Relaxed structures: P-3m1 BaMg2Sb2(0001) on P41212 SiO2(101)

2 cells of BaMg2Sb2(0001) on 1 of SiO2(101), with [11-20] along [010]; the film is strained by +3.7% and +2.2% in the plane and −1.8% along its normal. The learned potential PET-MAD placed the film on the substrate, for up to three pairs of terminations. DFT then relaxed up to 6 Å on each side of the interface, with the rest of the substrate held and the rest of the film rigid, and the same atoms of each slab alone.

The interface (6 Ba, 12 Mg, 40 O, 12 Sb and 20 Si atoms), relaxed in r2SCAN+rVV10:
90
Lattice="4.9536 0 0 0 8.4577 0 0 0 56" pbc="T T F"
O 3.907 5.023 6.725
Si 4.208 5.911 7.94
O 3.921 7.579 7.878
O 0.823 5.942 8.48
O 2.117 0.856 8.69
O 4.556 1.629 8.69
Si 1.109 2.041 8.797
Si 3.637 0.254 8.926
O 1.571 3.469 9.143
O 3.326 5.465 9.302
Si 1.78 5.123 9.434
O 3.789 8.297 10.468
O 1.321 5.317 10.96
Si 3.987 0.318 12.006
O 3.653 1.9 12.008
O 0.569 0.077 12.438
Si 0.964 4.868 12.448
O 4.385 4.381 12.541
O 1.908 3.646 12.914
Si 3.441 3.158 13.008
O 3.046 7.95 13.018
O 1.174 6.131 13.427
Si 1.513 7.708 13.452
O 3.779 2.687 14.513
O 1.302 8.242 14.958
Si 3.989 3.22 16.019
O 3.651 4.797 16.043
O 0.569 2.978 16.453
Si 0.964 7.77 16.463
O 4.385 7.282 16.556
O 1.908 6.547 16.929
O 3.046 2.393 17.033
Si 3.441 6.06 17.023
O 1.174 0.575 17.442
Si 1.513 2.152 17.467
O 3.779 5.588 18.528
O 1.302 2.685 18.973
Si 3.989 6.121 20.034
O 3.651 7.698 20.058
Si 0.964 2.213 20.478
O 0.569 5.88 20.468
O 4.385 1.726 20.572
O 1.908 0.991 20.945
Si 3.441 0.503 21.038
O 3.046 5.295 21.048
O 1.18 3.464 21.444
Si 1.506 5.036 21.492
O 3.882 0.145 22.527
O 1.225 5.404 23.047
Si 4.39 0.138 24.041
O 0.99 8.141 24.101
O 2.334 3.446 24.465
Si 1.247 4.643 24.491
O 3.5 7.456 24.748
O 4.188 1.556 24.797
O 4.777 4.086 24.978
Si 1.953 7.467 25.219
Si 3.623 2.994 25.379
O 1.672 5.851 25.528
O 1.787 8.108 26.652
Mg 0.626 0.932 27.567
Mg 2.165 6.183 27.652
Sb 2.934 2.895 27.844
Sb 4.706 7.002 28.914
Ba 4.892 4.164 30.592
Ba 2.365 8.382 30.789
Sb 4.862 1.338 32.821
Sb 2.385 5.567 32.821
Mg 2.385 2.743 33.668
Mg 4.862 6.972 33.668
Mg 4.863 1.341 35.7
Mg 2.386 5.57 35.7
Sb 2.383 2.749 36.546
Sb 4.86 6.978 36.546
Ba 4.862 4.156 38.685
Ba 2.385 8.385 38.685
Sb 4.862 1.338 40.823
Sb 2.385 5.567 40.823
Mg 2.385 2.743 41.669
Mg 4.862 6.972 41.669
Mg 4.863 1.341 43.702
Mg 2.386 5.57 43.702
Sb 2.383 2.749 44.547
Sb 4.86 6.978 44.547
Ba 4.862 4.152 46.67
Ba 2.385 8.381 46.67
Sb 4.859 1.333 48.923
Sb 2.382 5.562 48.923
Mg 2.379 2.736 49.384
Mg 4.856 6.965 49.384

The strained slab of P-3m1 BaMg2Sb2(0001) alone (6 Ba, 12 Mg and 12 Sb atoms), relaxed in r2SCAN+rVV10:
30
Lattice="4.9536 0 0 0 8.4577 0 0 0 34.56" pbc="T T F"
Mg 4.838 1.362 6.581
Mg 2.361 5.59 6.585
Sb 2.365 2.762 7.047
Sb 4.842 6.989 7.05
Ba 4.843 4.171 9.3
Ba 2.368 8.4 9.294
Sb 4.844 1.343 11.416
Sb 2.367 5.572 11.416
Mg 2.367 2.748 12.262
Mg 4.844 6.977 12.262
Mg 4.846 1.347 14.295
Mg 2.369 5.576 14.295
Sb 2.366 2.754 15.14
Sb 4.843 6.983 15.14
Ba 4.844 4.162 17.28
Ba 2.367 8.39 17.28
Sb 4.844 1.343 19.417
Sb 2.367 5.572 19.417
Mg 2.367 2.748 20.264
Mg 4.844 6.977 20.264
Mg 4.846 1.347 22.296
Mg 2.369 5.576 22.296
Sb 2.366 2.754 23.142
Sb 4.843 6.983 23.142
Ba 4.844 4.157 25.265
Ba 2.368 8.386 25.265
Sb 4.841 1.338 27.518
Sb 2.364 5.567 27.518
Mg 2.362 2.741 27.979
Mg 4.839 6.97 27.979
